Relaxed surfaces of Te3Se2Be5 (C2)

Miller indices refer to the conventional cell with roughly a = 12.1 Å, b = 5.4 Å, c = 8.6 Å, beta = 135.0°. A slab's termination, or an adsorbate's site, needn't be the most stable one. Unless it was free, the lattice is the bulk crystal's, which may come from another functional.

A (101) slab (30 Be, 12 Se and 18 Te atoms), relaxed in r2SCAN+rVV10:
60
Lattice="5.4419 0 0 0 19.2556 0 0 0 24.0826" pbc="T T F"
Te 0.005 7.758 7.003
Te 0.023 15.404 7.02
Te 5.435 19.24 6.984
Se 0.032 3.87 7.204
Se 5.427 11.47 7.235
Be 4.447 2.043 7.647
Be 4.439 5.699 7.64
Be 4.469 13.353 7.652
Be 4.232 17.312 7.697
Be 4.318 9.7 7.793
Be 1.346 19.153 9.038
Be 1.127 3.846 9.143
Be 1.349 7.826 9.057
Be 1.272 11.442 9.057
Te 2.634 13.468 9.119
Be 1.272 15.487 9.133
Te 2.637 1.944 9.162
Te 2.635 5.766 9.156
Se 2.638 9.654 9.201
Se 2.635 17.297 9.18
Se 5.371 15.439 11.009
Be 4.004 17.233 11.007
Te 5.385 19.249 11.037
Se 5.37 3.82 11.091
Be 4.103 5.68 11.113
Te 5.377 7.74 11.07
Be 3.83 9.623 11.146
Te 5.371 11.516 11.093
Be 4.104 13.587 11.062
Be 4.009 2.012 11.184
Be 1.288 3.766 12.899
Be 1.109 15.411 12.936
Be 1.382 0.099 12.97
Se 2.65 1.959 12.991
Te 2.664 5.785 13.046
Be 1.383 11.447 13.021
Te 2.65 13.518 12.989
Te 2.656 17.294 13.013
Be 1.283 7.801 13.076
Se 2.65 9.595 13.073
Te 5.355 0.012 14.927
Be 3.848 1.932 14.94
Te 5.358 3.834 14.921
Se 5.356 7.737 14.903
Be 3.993 9.547 14.949
Se 5.359 15.38 14.881
Be 4.067 5.881 15.045
Te 5.355 11.566 14.963
Be 3.993 13.592 15.026
Be 4.07 17.208 15.025
Be 1.597 15.334 16.289
Be 1.718 0.079 16.443
Be 1.726 3.736 16.435
Be 1.511 7.722 16.386
Be 1.748 11.681 16.431
Se 2.706 13.564 16.847
Se 2.753 1.908 16.879
Te 2.714 5.794 17.099
Te 2.744 9.629 17.063
Te 2.726 17.276 17.079

A (30-2) slab (30 Be, 12 Se and 18 Te atoms), relaxed in r2SCAN+rVV10:
60
Lattice="5.4419 0 0 0 19.236 0 0 0 24.1047" pbc="T T F"
Te 5.389 3.943 6.954
Te 5.426 19.168 6.998
Te 0.02 15.293 7.057
Se 5.426 7.778 7.189
Se 0.007 11.534 7.27
Be 1.072 1.957 7.546
Be 1.016 5.939 7.649
Be 1.182 17.26 7.707
Be 0.927 9.637 7.752
Be 1.108 13.314 7.798
Te 2.802 1.896 9.139
Be 4.252 3.858 9.135
Be 4.248 7.724 9.071
Be 4.165 11.638 9.085
Be 4.02 15.36 9.056
Se 2.807 17.283 9.15
Be 4.168 19.107 9.114
Te 2.797 5.788 9.209
Te 2.801 9.65 9.2
Se 2.809 13.45 9.161
Be 1.255 1.918 11.046
Be 1.537 13.469 11.029
Te 0.066 15.397 11.011
Be 1.434 17.4 10.955
Se 0.066 19.221 10.966
Se 0.059 3.851 11.052
Te 0.072 11.542 11.144
Be 1.427 5.667 11.245
Te 0.059 7.675 11.172
Be 1.526 9.615 11.284
Be 4.247 19.231 12.82
Te 2.78 1.935 12.932
Be 4.148 3.943 12.859
Te 2.793 17.304 12.96
Se 2.78 5.758 13.053
Be 3.976 7.692 13.059
Se 2.787 9.625 13.139
Be 4.155 11.446 13.15
Te 2.787 13.448 13.094
Be 4.258 15.377 13.075
Te 0.076 3.821 14.896
Se 0.088 15.396 14.943
Te 0.08 19.195 14.905
Be 1.527 1.885 15.034
Be 1.531 5.752 14.969
Te 0.081 7.713 14.965
Be 1.447 9.738 14.991
Se 0.087 11.563 14.955
Be 1.299 13.486 15.049
Be 1.444 17.208 15.02
Be 3.829 15.532 16.307
Be 3.903 11.586 16.398
Be 3.648 19.209 16.353
Be 3.737 3.67 16.456
Be 3.793 7.653 16.558
Se 2.728 17.311 16.834
Se 2.705 1.832 16.915
Te 2.741 13.553 17.048
Te 2.705 9.678 17.107
Te 2.668 5.667 17.151

A (22-3) slab (30 Be, 12 Se and 18 Te atoms), relaxed in r2SCAN+rVV10 with the first 20 atoms held:
60
Lattice="6.6703 0 0 2.2313 15.7072 0 0 0 24.1248" pbc="T T F"
Be 4.529 14.821 10.978
Te 0.039 0.016 11.109
Be 6.788 2.44 11.099
Te 4.449 3.145 11.106
Te 2.195 6.267 11.094
Be 2.096 8.692 11.12
Se 6.65 9.429 11.082
Be 6.566 11.697 11.104
Se 4.485 12.561 11.122
Be 4.508 5.558 11.223
Be 5.639 8.539 12.902
Be 3.205 2.41 13.043
Se 1.089 3.147 13.006
Be 1.006 5.415 13.028
Se 5.594 6.28 13.046
Te 3.379 9.441 13.033
Be 3.459 11.865 13.023
Te 7.79 12.57 13.03
Te 5.536 15.692 13.018
Be 7.849 14.984 13.147
Te 4.322 3.102 7.045
Te 6.651 0.013 7.053
Te 4.445 12.506 7.055
Se 2.102 6.247 7.191
Se 6.649 9.311 7.24
Be 6.461 11.412 7.644
Be 3.992 5.363 7.68
Be 1.851 8.344 7.709
Be 4.28 14.769 7.73
Be 6.424 2.247 7.772
Be 1.174 5.404 9.034
Be 3.247 2.307 9.105
Be 7.704 15.014 9.097
Se 3.339 0.02 9.183
Se 1.14 3.145 9.201
Te 5.587 6.287 9.173
Be 5.689 8.702 9.159
Te 3.365 9.441 9.167
Be 3.442 11.859 9.216
Te 7.797 12.581 9.182
Se 0.053 0.003 14.945
Be 6.747 2.282 14.901
Te 6.687 9.442 14.945
Se 4.474 12.579 14.919
Te 4.475 3.158 14.956
Be 4.558 5.59 14.979
Te 2.226 6.298 14.983
Be 6.618 11.86 15.047
Be 4.379 14.843 15.024
Be 2.316 8.716 15.107
Be 3.187 11.496 16.322
Be 5.19 8.383 16.421
Be 7.612 14.771 16.38
Be 3.021 2.165 16.523
Be 7.342 5.359 16.489
Se 5.443 6.291 16.897
Se 3.366 9.42 16.931
Te 0.929 3.075 17.086
Te 7.84 12.522 17.077
Te 5.503 15.599 17.083

A (42-1) slab (30 Be, 12 Se and 18 Te atoms), relaxed in r2SCAN+rVV10 with the first 20 atoms held:
60
Lattice="6.6629 0 0 2.2176 15.7179 0 0 0 24.1338" pbc="T T F"
Be 3.258 2.463 10.979
Be 3.388 11.713 11.004
Te 3.323 0.032 11.13
Se 1.094 3.119 11.089
Be 1.121 5.36 11.117
Te 5.553 6.287 11.108
Se 3.344 9.462 11.118
Te 7.777 12.55 11.077
Be 5.489 8.728 11.203
Be 7.836 14.968 11.23
Be 6.722 2.285 12.928
Be 2.147 8.752 12.904
Se 0.014 0.034 13.043
Te 4.448 3.122 13.001
Se 6.645 9.408 13.014
Be 6.673 11.649 13.041
Te 4.441 12.577 13.033
Te 2.212 6.321 13.055
Be 4.377 15.017 13.128
Be 4.507 5.539 13.154
Te 5.498 15.644 7.021
Te 1.022 3.109 7.077
Te 3.255 9.422 7.061
Se 5.443 6.215 7.19
Se 7.761 12.539 7.222
Be 7.356 5.372 7.643
Be 3.125 2.195 7.746
Be 5.253 8.307 7.681
Be 7.507 14.615 7.679
Be 3.02 11.685 7.774
Be 4.485 5.423 9.046
Be 6.608 11.88 9.016
Be 4.486 14.829 9.115
Te 0.028 0.016 9.21
Be 6.634 2.452 9.202
Se 4.456 3.167 9.18
Te 2.237 6.289 9.162
Be 2.322 8.722 9.228
Te 6.661 9.462 9.194
Se 4.451 12.571 9.161
Se 3.349 0.011 14.937
Te 1.116 3.155 14.94
Be 5.631 8.584 14.918
Te 3.349 9.438 14.928
Be 7.744 15.045 14.906
Be 3.363 2.267 15.049
Se 5.575 6.321 14.977
Te 7.784 12.604 14.977
Be 1.062 5.593 15.089
Be 3.409 11.846 15.12
Be 4.107 5.424 16.344
Be 4.27 14.682 16.351
Be 6.359 2.16 16.517
Be 1.929 8.337 16.459
Be 6.277 11.618 16.489
Se 2.18 6.257 16.903
Se 4.43 12.606 16.941
Te 8.841 15.61 17.049
Te 4.329 3.17 17.123
Te 6.538 9.328 17.088
